Relaxed structures: Al3Sc(111) on BeO(11−20) (wurtzite structure)

The metal film is strained to fit the substrate, and the learned potential PET-MAD placed it. DFT then relaxed the substrate's upper half and the film's two nearest planes, with the rest of the film rigid.

The interface (36 Al, 56 Be, 56 O and 12 Sc atoms), relaxed in r2SCAN+rVV10:
160
Lattice="-9.3069 0 0 4.6535 -8.7249 0 0 0 28.6077" pbc="T T F"
O -1.571 -8.158 5.5
O 3.082 -8.158 5.5
O -3.082 -5.976 5.502
O 1.571 -5.976 5.502
O -6.225 -3.795 5.5
O -1.571 -3.795 5.5
O -7.736 -1.614 5.502
O -3.082 -1.614 5.502
Be -1.718 -6.655 5.68
Be 2.936 -6.655 5.68
Be -2.934 -4.474 5.682
Be 1.72 -4.474 5.682
Be -6.371 -2.292 5.68
Be -1.718 -2.292 5.68
Be -7.588 -0.111 5.682
Be -2.934 -0.111 5.682
O -3.874 -8.192 6.801
O 0.78 -8.192 6.801
Be -3.893 -6.544 6.768
Be 0.76 -6.544 6.768
O -5.433 -6.011 6.801
O -0.779 -6.011 6.801
Be -5.413 -4.363 6.768
Be -0.759 -4.363 6.768
O -3.874 -3.829 6.801
O 0.78 -3.829 6.801
Be -3.893 -2.181 6.768
Be 0.76 -2.181 6.768
O -5.433 -1.649 6.801
O -0.779 -1.649 6.801
Be -5.413 0 6.768
Be -0.759 0 6.768
O -1.545 -8.197 8.163
O 3.109 -8.197 8.163
Be -1.555 -6.552 8.177
Be 3.099 -6.552 8.177
O -3.108 -6.016 8.164
O 1.545 -6.016 8.164
Be -3.098 -4.371 8.178
Be 1.555 -4.371 8.178
O -6.198 -3.835 8.163
O -1.545 -3.835 8.163
Be -6.208 -2.189 8.177
Be -1.554 -2.189 8.177
O -7.762 -1.654 8.164
O -3.108 -1.654 8.164
Be -7.752 -0.008 8.178
Be -3.098 -0.008 8.178
O -3.878 -8.196 9.509
O 0.776 -8.196 9.509
Be -3.878 -6.549 9.509
Be 0.776 -6.549 9.509
O -5.429 -6.015 9.509
O -0.775 -6.015 9.509
Be -5.429 -4.368 9.509
Be -0.775 -4.368 9.509
O -3.878 -3.834 9.509
O 0.776 -3.834 9.509
Be -3.878 -2.186 9.509
Be 0.776 -2.186 9.509
O -5.429 -1.653 9.509
O -0.775 -1.653 9.509
Be -5.429 -0.005 9.509
Be -0.775 -0.005 9.509
Be -1.558 -6.555 10.848
Be 1.55 -4.37 10.848
O -6.205 -3.834 10.84
O -1.551 -3.838 10.85
Be -6.208 -2.187 10.81
Be -1.554 -2.186 10.846
O -7.759 -1.656 10.832
O -3.101 -1.655 10.832
Be -7.758 -0.012 10.845
O -1.55 -8.199 10.864
O 3.103 -8.2 10.87
Be 3.095 -6.555 10.855
O -3.11 -6.018 10.86
O 1.544 -6.019 10.862
Be -3.101 -4.367 10.852
Be -3.099 -0.011 10.857
O -3.893 -8.188 12.208
O 0.778 -8.191 12.239
Be -3.908 -6.555 12.206
Be 0.761 -6.558 12.22
O -5.438 -6.005 12.217
O -0.781 -6.028 12.211
Be -5.424 -4.366 12.222
Be -0.778 -4.383 12.223
O -3.885 -3.84 12.217
O 0.758 -3.838 12.208
Be -3.866 -2.187 12.214
Be 0.75 -2.191 12.209
O -0.77 -1.657 12.221
O -5.404 -1.637 12.168
Be -5.41 -0.001 12.236
Be -0.778 -0.005 12.262
Be -6.357 -2.289 13.212
Be -1.656 -2.311 13.41
O -7.695 -1.613 13.414
O -3.038 -1.633 13.428
Be -7.688 -0.087 13.405
O -1.598 -8.158 13.537
Be -1.617 -6.581 13.466
Be 3.046 -6.565 13.486
O -3.122 -6.007 13.522
O 1.55 -5.981 13.523
Be -3.035 -4.41 13.465
Be 1.615 -4.388 13.453
O -1.581 -3.872 13.496
O -6.252 -3.779 13.455
Be -2.978 -0.097 13.459
O 3.088 -8.127 13.556
Al -3.609 -6.385 15.428
Al 1.034 -6.355 15.425
Al -1.251 -7.938 15.57
Sc 3.382 -7.96 15.897
Al -5.875 -5.114 16.015
Sc -1.274 -4.957 16.012
Al -8.286 -0.743 16.035
Al -3.634 -3.607 16.121
Al 1.017 -3.527 16.104
Al -1.267 -2.076 16.139
Al -3.669 -0.609 16.074
Sc -5.925 -2.151 16.235
Al -0.504 -6.506 18.349
Sc -2.821 -7.922 18.368
Al 1.798 -7.928 18.4
Al -5.161 -6.488 18.369
Sc 1.806 -5.05 18.427
Al -2.847 -5.044 18.409
Al -0.512 -3.557 18.425
Al -0.509 -0.655 18.404
Al -5.163 -3.624 18.486
Al -7.508 -2.118 18.479
Sc -2.871 -2.112 18.469
Al -5.169 -0.636 18.481
Al -4.414 -7.942 20.821
Sc 0.24 -7.942 20.821
Al -2.087 -6.488 20.821
Al 2.566 -6.488 20.821
Sc -4.414 -5.034 20.821
Al 0.239 -5.034 20.821
Al -6.741 -3.579 20.821
Al -2.087 -3.579 20.821
Al -4.414 -2.125 20.821
Sc 0.239 -2.125 20.821
Al -6.741 -0.671 20.821
Al -2.087 -0.671 20.821
Al -1.312 -7.942 23.177
Sc 3.342 -7.942 23.177
Al -3.638 -6.488 23.177
Al 1.015 -6.488 23.177
Al -5.965 -5.034 23.177
Sc -1.312 -5.034 23.177
Al -3.638 -3.579 23.177
Al 1.015 -3.579 23.177
Sc -5.965 -2.125 23.177
Al -1.312 -2.125 23.177
Al -8.292 -0.671 23.177
Al -3.638 -0.671 23.177

The substrate's slab alone (56 Be and 56 O atoms), relaxed in r2SCAN+rVV10:
112
Lattice="-9.3069 0 0 4.6535 -8.7249 0 0 0 28.6077" pbc="T T F"
O -1.571 -8.158 5.5
O 3.082 -8.158 5.5
O -3.082 -5.976 5.502
O 1.571 -5.976 5.502
O -6.225 -3.795 5.5
O -1.571 -3.795 5.5
O -7.736 -1.614 5.502
O -3.082 -1.614 5.502
Be -1.718 -6.655 5.68
Be 2.936 -6.655 5.68
Be -2.934 -4.474 5.682
Be 1.72 -4.474 5.682
Be -6.371 -2.292 5.68
Be -1.718 -2.292 5.68
Be -7.588 -0.111 5.682
Be -2.934 -0.111 5.682
O -3.874 -8.192 6.801
O 0.78 -8.192 6.801
Be -3.893 -6.544 6.768
Be 0.76 -6.544 6.768
O -5.433 -6.011 6.801
O -0.779 -6.011 6.801
Be -5.413 -4.363 6.768
Be -0.759 -4.363 6.768
O -3.874 -3.829 6.801
O 0.78 -3.829 6.801
Be -3.893 -2.181 6.768
Be 0.76 -2.181 6.768
O -5.433 -1.649 6.801
O -0.779 -1.649 6.801
Be -5.413 0 6.768
Be -0.759 0 6.768
O -1.545 -8.197 8.163
O 3.109 -8.197 8.163
Be -1.555 -6.552 8.177
Be 3.099 -6.552 8.177
O -3.108 -6.016 8.164
O 1.545 -6.016 8.164
Be -3.098 -4.371 8.178
Be 1.555 -4.371 8.178
O -6.198 -3.835 8.163
O -1.545 -3.835 8.163
Be -6.208 -2.189 8.177
Be -1.554 -2.189 8.177
O -7.762 -1.654 8.164
O -3.108 -1.654 8.164
Be -7.752 -0.008 8.178
Be -3.098 -0.008 8.178
O -3.878 -8.196 9.509
O 0.776 -8.196 9.509
Be -3.878 -6.549 9.509
Be 0.776 -6.549 9.509
O -5.429 -6.015 9.509
O -0.775 -6.015 9.509
Be -5.429 -4.368 9.509
Be -0.775 -4.368 9.509
O -3.878 -3.834 9.509
O 0.776 -3.834 9.509
Be -3.878 -2.186 9.509
Be 0.776 -2.186 9.509
O -5.429 -1.653 9.509
O -0.775 -1.653 9.509
Be -5.429 -0.005 9.509
Be -0.775 -0.005 9.509
Be -1.555 -6.552 10.84
Be 3.099 -6.552 10.84
Be -3.099 -4.37 10.841
Be 1.555 -4.37 10.841
Be -6.208 -2.189 10.84
Be -1.555 -2.189 10.84
Be -7.752 -0.008 10.841
Be -3.099 -0.008 10.841
O -1.545 -8.198 10.855
O 3.109 -8.198 10.855
O -3.108 -6.016 10.855
O 1.545 -6.016 10.855
O -6.198 -3.835 10.855
O -1.545 -3.835 10.855
O -7.762 -1.654 10.855
O -3.108 -1.654 10.855
O -3.874 -8.192 12.217
O 0.779 -8.192 12.217
Be -3.893 -6.544 12.25
Be 0.76 -6.544 12.25
O -5.433 -6.011 12.217
O -0.779 -6.011 12.217
Be -5.414 -4.363 12.25
Be -0.76 -4.363 12.25
O -3.874 -3.83 12.217
O 0.779 -3.83 12.217
Be -3.893 -2.182 12.25
Be 0.76 -2.182 12.25
O -5.433 -1.649 12.217
O -0.779 -1.649 12.217
Be -5.414 -0.001 12.25
Be -0.76 -0.001 12.25
Be -1.719 -6.657 13.334
Be 2.934 -6.657 13.334
Be -2.933 -4.476 13.334
Be 1.721 -4.476 13.334
Be -6.373 -2.294 13.334
Be -1.719 -2.294 13.334
Be -7.586 -0.113 13.334
Be -2.933 -0.113 13.334
O -1.572 -8.159 13.517
O 3.082 -8.159 13.517
O -3.082 -5.977 13.517
O 1.572 -5.977 13.517
O -6.225 -3.796 13.517
O -1.572 -3.796 13.517
O -7.735 -1.615 13.517
O -3.082 -1.615 13.517

The strained film alone (36 Al and 12 Sc atoms), relaxed in r2SCAN+rVV10:
48
Lattice="-9.3069 0 0 4.6535 -8.7249 0 0 0 28.6077" pbc="T T F"
Al -1.742 -7.962 15.562
Al 0.604 -6.563 15.646
Al -4.049 -6.454 15.647
Al -6.395 -5.054 15.562
Al -4.049 -3.655 15.646
Al 0.604 -3.546 15.647
Al -1.742 -2.146 15.562
Al -8.703 -0.747 15.646
Al -4.049 -0.637 15.647
Sc 2.956 -7.963 15.784
Sc -1.697 -5.054 15.784
Sc -6.351 -2.146 15.784
Al 1.344 -7.963 18.098
Al -5.62 -6.469 18.09
Al -0.967 -6.549 18.09
Al -3.309 -5.055 18.098
Al -5.62 -3.641 18.09
Al -0.967 -3.561 18.09
Al -7.963 -2.147 18.098
Al -5.62 -0.653 18.09
Al -0.967 -0.732 18.09
Sc -3.316 -7.963 18.153
Sc 1.337 -5.055 18.153
Sc -3.316 -2.147 18.153
Al -4.873 -7.964 20.51
Sc -0.219 -7.964 20.51
Al -2.546 -6.51 20.51
Al 2.107 -6.51 20.51
Sc -4.873 -5.055 20.51
Al -0.219 -5.055 20.51
Al -7.199 -3.601 20.51
Al -2.546 -3.601 20.51
Al -4.873 -2.147 20.51
Sc -0.219 -2.147 20.51
Al -7.199 -0.693 20.51
Al -2.546 -0.693 20.51
Al -1.77 -7.964 22.865
Sc 2.883 -7.964 22.865
Al -4.097 -6.51 22.865
Al 0.556 -6.51 22.865
Al -6.424 -5.055 22.865
Sc -1.77 -5.055 22.865
Al -4.097 -3.601 22.865
Al 0.556 -3.601 22.865
Sc -6.424 -2.147 22.865
Al -1.77 -2.147 22.865
Al -8.751 -0.693 22.865
Al -4.097 -0.693 22.865
